Relaxed surfaces of TiCuSi (Pnma)

Miller indices refer to the conventional cell with roughly a = 6.2 Å, b = 3.7 Å, c = 7.1 Å. A slab's termination, or an adsorbate's site, needn't be the most stable one. Unless it was free, the lattice is the bulk crystal's, which may come from another functional.

A (210) slab (16 Cu, 16 Si and 16 Ti atoms), relaxed in RPBE:
48
Lattice="7.218 0 0 0 9.8023 0 0 0 23.2935" pbc="T T F"
Si 6.327 2.306 7.334
Si 4.5 7.207 7.334
Ti 5 4.648 7.681
Ti 5.827 9.55 7.681
Cu 4.035 1.831 7.928
Cu 6.792 6.732 7.928
Cu 0.429 4.165 8.11
Cu 3.18 9.066 8.11
Si 2.718 3.702 8.525
Si 0.891 8.603 8.525
Ti 1.26 1.425 8.564
Ti 2.349 6.326 8.564
Si 4.466 0.335 9.792
Si 6.361 5.237 9.792
Ti 5.919 2.64 9.99
Ti 4.907 7.541 9.99
Cu 4.049 4.746 10.308
Cu 6.778 9.647 10.308
Cu 3.146 2.168 10.546
Cu 0.463 7.069 10.546
Ti 1.303 4.245 10.922
Ti 2.306 9.146 10.922
Si 0.879 1.645 11.118
Si 2.73 6.546 11.118
Si 4.488 3.256 12.175
Si 6.339 8.157 12.175
Ti 4.912 0.657 12.372
Ti 5.915 5.558 12.372
Cu 6.755 2.733 12.747
Cu 4.072 7.634 12.747
Cu 0.44 0.155 12.986
Cu 3.169 5.056 12.986
Ti 2.311 2.261 13.303
Ti 1.298 7.162 13.303
Si 0.857 4.566 13.501
Si 2.752 9.467 13.501
Ti 4.869 3.476 14.729
Ti 5.958 8.377 14.729
Si 6.327 1.2 14.768
Si 4.5 6.101 14.768
Cu 4.038 0.736 15.184
Cu 6.789 5.638 15.184
Cu 0.426 3.07 15.365
Cu 3.183 7.972 15.365
Ti 1.391 0.253 15.612
Ti 2.218 5.154 15.612
Si 2.718 2.595 15.96
Si 0.891 7.496 15.96

A (210) slab with H added as an adsorbate (16 Cu, 1 H, 16 Si and 16 Ti atoms), relaxed in RPBE with the first 24 atoms held:
49
Lattice="7.218 0 0 0 9.8023 0 0 0 23.2935" pbc="T T F"
Si 6.327 2.306 6.084
Si 4.5 7.207 6.084
Ti 5 4.648 6.431
Ti 5.827 9.55 6.431
Cu 4.035 1.831 6.678
Cu 6.792 6.732 6.678
Cu 0.429 4.165 6.86
Cu 3.18 9.066 6.86
Ti 1.26 1.425 7.314
Si 2.718 3.702 7.275
Ti 2.349 6.326 7.314
Si 0.891 8.603 7.275
Si 4.466 0.335 8.542
Si 6.361 5.237 8.542
Ti 5.919 2.64 8.74
Ti 4.907 7.541 8.74
Cu 4.049 4.746 9.058
Cu 6.778 9.647 9.058
Cu 3.146 2.168 9.296
Cu 0.463 7.069 9.296
Ti 1.303 4.245 9.672
Ti 2.306 9.146 9.672
Si 0.879 1.645 9.868
Si 2.73 6.546 9.868
Si 4.485 3.248 10.934
Si 6.339 8.152 10.921
Ti 4.91 0.651 11.122
Ti 5.923 5.553 11.129
Cu 6.75 2.738 11.508
Cu 4.07 7.642 11.485
Cu 0.44 0.147 11.723
Cu 3.175 5.05 11.724
Ti 2.285 2.272 12.078
Ti 1.286 7.147 12.078
Si 0.878 4.561 12.234
Si 2.748 9.47 12.251
Si 6.321 1.178 13.491
Ti 4.857 3.483 13.503
Si 4.499 6.124 13.483
Ti 5.968 8.367 13.471
Cu 4.032 0.737 13.933
Cu 6.778 5.627 13.975
Cu 0.413 3.047 14.148
Cu 3.183 7.977 14.117
Ti 2.269 5.139 14.34
Ti 1.377 0.227 14.358
Si 2.723 2.584 14.735
H 6.406 4.095 14.744
Si 0.903 7.489 14.735

A (210) slab with H added as an adsorbate (16 Cu, 1 H, 16 Si and 16 Ti atoms), relaxed in RPBE with the first 24 atoms held:
49
Lattice="7.218 0 0 0 9.8023 0 0 0 23.2935" pbc="T T F"
Si 6.327 2.306 6.084
Si 4.5 7.207 6.084
Ti 5 4.648 6.431
Ti 5.827 9.55 6.431
Cu 4.035 1.831 6.678
Cu 6.792 6.732 6.678
Cu 0.429 4.165 6.86
Cu 3.18 9.066 6.86
Ti 1.26 1.425 7.314
Si 2.718 3.702 7.275
Ti 2.349 6.326 7.314
Si 0.891 8.603 7.275
Si 4.466 0.335 8.542
Si 6.361 5.237 8.542
Ti 5.919 2.64 8.74
Ti 4.907 7.541 8.74
Cu 4.049 4.746 9.058
Cu 6.778 9.647 9.058
Cu 3.146 2.168 9.296
Cu 0.463 7.069 9.296
Ti 1.303 4.245 9.672
Ti 2.306 9.146 9.672
Si 0.879 1.645 9.868
Si 2.73 6.546 9.868
Si 4.482 3.255 10.92
Si 6.337 8.154 10.924
Ti 4.911 0.653 11.125
Ti 5.921 5.551 11.144
Cu 6.748 2.736 11.509
Cu 4.071 7.628 11.5
Cu 0.437 0.157 11.734
Cu 3.175 5.058 11.733
Ti 2.304 2.272 12.077
Ti 1.287 7.149 12.071
Si 0.88 4.558 12.212
Si 2.749 9.464 12.249
Si 6.32 1.202 13.514
Ti 4.813 3.454 13.461
Si 4.492 6.09 13.523
Ti 5.957 8.374 13.471
Cu 4.041 0.712 13.935
Cu 6.788 5.65 13.968
Cu 3.186 7.964 14.118
Cu 0.433 3.047 14.167
Ti 1.387 0.258 14.358
Ti 2.195 5.113 14.35
Si 2.743 2.562 14.73
Si 0.9 7.537 14.698
H 0.272 4.511 15.055
